Relaxed crystal structures

Ge (I41/amd), no spin, relaxed in r2SCAN:
{"group": "I4_1/amd", "origin": 1, "cell": {"a": 5.129, "c": 2.84}, "sites": [["Ge", "4a", 0, 0, 0]]}
